Relaxed surfaces of Sr4Si4C3 (P21)

Miller indices refer to the conventional cell with roughly a = 6.6 Å, b = 8.8 Å, c = 8.7 Å, beta = 92.7°. A slab's termination, or an adsorbate's site, needn't be the most stable one. Unless it was free, the lattice is the bulk crystal's, which may come from another functional.

A (010) slab (12 C, 16 Si and 16 Sr atoms), relaxed in r2SCAN with the first 22 atoms held:
44
Lattice="6.4621 0 0 -0.4475 8.6924 0 0 0 32.2556" pbc="T T F"
Sr 4.737 7.445 12.178
C 2.527 8.518 13.033
Sr 1.393 2.531 13.116
Si 4.625 3.465 13.42
C 1.314 8.627 13.549
C 0.535 0.031 14.071
Si 4.517 5.466 14.628
Sr 1.3 6.173 14.568
Sr 4.596 0.609 15.032
Si 3.342 3.582 15.504
Si 5.74 3.641 15.599
Sr 1.277 1.248 16.656
C 3.488 0.175 17.512
Sr 4.622 6.162 17.595
Si 1.389 5.228 17.898
C 4.701 0.066 18.028
C 5.48 8.661 18.55
Sr 4.715 2.519 19.047
Si 1.498 3.226 19.106
Sr 1.418 8.083 19.51
Si 2.673 5.11 19.983
Si 0.275 5.052 20.077
Sr 1.372 1.46 7.766
Sr 4.714 6.791 8.158
Si 0.844 4.894 8.599
C 3.59 0.601 8.7
C 4.815 0.432 9.144
C 6.071 0.202 9.564
Si 2.738 5.352 10.035
Si 1.651 3.287 10.19
Sr 4.876 2.81 10.273
Sr 1.489 8.275 10.571
Si 0.57 5.223 11.032
Sr 4.775 7.357 21.104
C 3.243 0.081 21.927
C 1.943 0.062 22.172
Sr 1.712 2.656 22.2
Si 4.884 4.025 22.288
C 0.637 0.053 22.352
Sr 1.493 6.331 23.273
Sr 5.033 0.92 23.743
Si 4.72 5.816 23.91
Si 6.078 3.917 24.441
Si 3.702 3.749 24.458

A (100) slab (12 C, 16 Si and 16 Sr atoms), relaxed in r2SCAN with the first 18 atoms held:
44
Lattice="8.7039 0 0 0 8.9565 0 0 0 27.2385" pbc="T T F"
Sr 0.705 2.884 11.787
C 0.156 5.88 11.864
Si 3.554 1.272 11.963
Si 5.559 2.48 11.957
Sr 2.606 6.899 12.004
Sr 6.248 5.447 12.098
Sr 7.523 0.03 12.28
Si 3.673 3.451 13.085
C 8.7 6.402 13.084
C 0.004 1.924 14.155
Si 5.031 7.929 14.154
Sr 1.181 4.509 14.959
Sr 2.456 0.968 15.14
Sr 6.098 2.421 15.235
Si 5.149 5.75 15.276
Si 3.145 6.958 15.281
C 8.548 1.401 15.375
Sr 7.999 7.362 15.451
Si 5.442 8.36 7.756
Si 5.556 5.924 8.219
Si 3.517 7.062 8.209
C 0.553 2.398 8.393
Sr 1.772 4.583 8.623
Sr 6.656 2.584 8.756
Sr 2.793 0.895 8.946
Sr 8.226 7.458 8.952
C 0.313 1.487 9.308
Si 5.093 7.524 10.006
C 0.162 0.605 10.295
C 0.359 5.433 10.632
Si 3.787 3.372 10.691
Si 4.917 7.851 16.548
C 8.345 0.955 16.607
C 8.542 5.083 16.944
Si 3.611 3.046 17.232
C 8.391 5.965 17.93
Sr 0.478 2.98 18.286
Sr 5.911 5.374 18.292
Sr 2.048 7.062 18.483
Sr 6.931 0.104 18.615
C 8.151 6.877 18.846
Si 3.148 1.446 19.02
Si 5.187 2.584 19.03
Si 3.262 3.882 19.483

A (010) slab (24 C, 32 Si and 32 Sr atoms), relaxed in r2SCAN with the first 46 atoms held:
88
Lattice="8.7039 0 0 0.6645 12.9071 0 0 0 33.3129" pbc="T T F"
Sr 7.523 1.34 12.178
Sr 7.856 7.793 12.178
C 8.709 3.492 13.033
C 9.041 9.945 13.033
Sr 2.788 4.932 13.116
Sr 3.12 11.386 13.116
Si 3.554 1.656 13.42
Si 3.887 8.11 13.42
C 8.88 4.698 13.549
C 9.212 11.151 13.549
C 0.336 5.918 14.071
C 0.668 12.372 14.071
Si 5.559 1.662 14.628
Sr 6.43 4.838 14.568
Si 5.891 8.115 14.628
Sr 6.763 11.292 14.568
Sr 0.705 1.832 15.032
Sr 1.037 8.285 15.032
Si 3.738 2.932 15.504
Si 4.07 9.385 15.504
Si 3.673 0.534 15.599
Si 4.005 6.988 15.599
Sr 1.513 5.114 16.656
Sr 1.845 11.567 16.656
C 0.327 2.962 17.512
C 0.66 9.415 17.512
Sr 6.248 1.521 17.595
Sr 6.58 7.975 17.595
Si 5.482 4.797 17.898
Si 5.814 11.251 17.898
C 0.156 1.756 18.028
C 0.488 8.209 18.028
C 8.7 0.535 18.55
C 9.033 6.989 18.55
Sr 2.606 1.615 19.047
Sr 2.938 8.069 19.047
Si 3.477 4.792 19.106
Si 3.81 11.245 19.106
Sr 8.332 4.622 19.51
Sr 8.664 11.075 19.51
Si 5.298 3.522 19.983
Si 5.631 9.975 19.983
Si 5.363 5.919 20.077
Si 5.696 12.373 20.077
Sr 7.523 1.34 21.135
Sr 7.856 7.793 21.135
Sr 2.081 4.282 7.293
C 0.645 6.141 8.075
Sr 6.897 0.944 8.326
Sr 7.048 7.744 8.328
Si 5.054 5.263 8.532
C 0.823 2.492 8.558
Si 5.888 11.17 8.722
C 0.659 7.043 9.023
C 0.447 1.488 9.332
Si 5.446 3.266 9.83
Si 3.85 10.923 9.944
C 0.476 7.976 9.97
C 0.076 0.434 10.05
Si 3.461 4.509 10.146
Sr 8.626 4.462 10.137
Sr 3.096 7.697 10.111
Sr 2.848 1.208 10.167
Sr 8.96 10.718 10.446
Si 5.727 9.605 10.567
Si 5.551 5.388 10.936
Si 5.795 11.907 11.068
C 0.235 3.255 21.963
C 0.519 9.89 21.986
Sr 3.354 11.132 22.125
C 0.323 4.552 22.23
Sr 2.948 4.709 22.191
C 0.389 5.853 22.442
Si 4.047 1.447 22.51
Si 4.392 7.955 22.495
C 0.81 10.877 22.817
Sr 6.574 4.735 23.262
Sr 6.93 11.137 23.409
C 1.104 11.886 23.649
Sr 1.361 7.939 23.734
Sr 1.075 1.598 23.884
Si 5.963 1.533 24
Si 6.247 7.977 24.055
Si 3.982 2.742 24.615
Si 4.274 6.723 24.636
Si 4.032 0.343 24.677
Si 4.251 9.114 24.651
Sr 2.6 11.386 25.765

A (021) slab (18 C, 24 Si and 24 Sr atoms), relaxed in r2SCAN with the first 22 atoms held:
66
Lattice="6.4621 0 0 -0.895 19.5564 0 0 0 26.9102" pbc="T T F"
Si 4.625 6.599 11.681
Sr 4.596 3.323 11.807
Sr 4.267 15.011 12.269
Sr 4.737 10.706 12.4
Si 0.942 17.945 12.488
Si 1.05 15.613 12.645
Sr 4.174 18.914 12.646
Sr 1.277 3.146 13.543
Si 3.342 5.749 13.588
Si 5.74 5.758 13.699
Si 4.517 7.825 13.671
C 2.527 11.268 13.652
C 3.488 1.801 13.812
Sr 1.3 8.481 13.942
C 4.701 1.467 14.22
C 1.314 11.129 14.16
Si -0.173 16.79 14.345
Si 2.225 16.886 14.288
C 5.928 1.142 14.64
C 0.087 10.976 14.669
Sr 0.945 13.635 14.964
Sr 1.866 0.188 15.229
Si 3.805 17.755 7.633
Si -0.735 19.002 8.03
Si 1.26 10.317 8.248
Sr 4.879 14.811 8.184
Si 1.275 7.941 8.351
Sr 5.315 2.58 8.543
Sr 4.483 11.139 8.631
Sr 4.446 7.139 8.773
Si 3.773 19.252 9.495
C 3.042 3.311 9.62
Sr 1.818 16.536 9.699
C 2.954 14.118 9.763
Si 5.148 17.387 9.752
C 1.8 3.323 10.063
Si 0.08 9.154 10.072
Si 2.413 9.19 10.139
C 3.974 13.381 10.184
Sr 1.788 0.731 10.335
C 0.55 3.229 10.572
C 5.11 12.796 10.569
Sr 1.343 5.88 10.871
Sr 1.295 12.381 11.044
Si 4.204 14.577 15.715
Sr 4.188 10.968 15.856
Si 1.128 5.615 16.345
Sr 4.48 2.683 16.558
Si 1.298 3.337 16.652
Sr 4.335 6.773 16.685
Sr 4.436 18.426 16.727
Sr 0.825 10.887 17.488
Si 2.961 13.469 17.502
C 3.514 0.499 17.636
C 2.83 9.166 17.563
Si 5.334 13.519 17.604
C 4.131 9.12 17.831
Sr 0.869 16.175 17.781
C 0.357 18.722 17.814
C 1.583 19.24 17.763
C 5.446 9.002 17.898
Si 4.081 15.503 17.963
Si -0.003 4.578 18.271
Si 2.393 4.72 18.295
Sr 1.054 7.608 18.734
Sr 1.485 1.602 19.045

A (001) slab (12 C, 16 Si and 16 Sr atoms), relaxed in r2SCAN with the first 20 atoms held:
44
Lattice="6.4621 0 0 0 8.9565 0 0 0 31.5134" pbc="T T F"
Si 1.498 1.999 12.174
Si 4.625 7.684 12.412
Si 3.342 5.6 12.53
Si 5.74 5.505 12.588
Si 0.275 1.027 14
Si 2.673 1.122 14.058
Si 1.389 3.206 14.176
Si 4.517 6.477 14.414
Sr 4.622 3.51 15.11
Sr 1.3 6.536 15.121
Sr 4.737 8.926 16.392
Sr 1.418 1.594 17.031
C 2.527 8.071 17.466
C 5.48 2.555 17.609
C 1.314 7.555 17.575
C 4.253 3.077 17.706
C 0.087 7.033 17.672
C 3.04 3.593 17.815
Sr 4.149 6.072 18.25
Sr 0.83 4.448 18.888
Sr 5.142 0.141 8.146
C 1.665 7.586 8.836
C 2.922 8.013 8.758
Sr 1.792 1.477 8.962
C 5.948 2.582 9.045
C 4.688 3.032 9.027
C 0.394 7.246 9.06
C 3.45 3.461 9.195
Sr 4.537 5.984 9.528
Sr 1.261 4.581 10.056
Sr 1.368 7.945 11.537
Sr 4.744 2.265 11.578
Sr 4.268 2 20.098
Sr 1.035 8.163 20.179
Si 2.784 5.648 21.157
Si 4.39 7.495 21.195
Si 5.063 5.108 21.268
Si 1.205 2.157 21.36
Si 5.925 1.01 22.604
Si 3.949 6.279 23.138
Si 1.732 0.623 23.22
Sr 0.619 6.272 23.442
Si 0.681 2.802 23.608
Sr 3.78 3.151 23.572
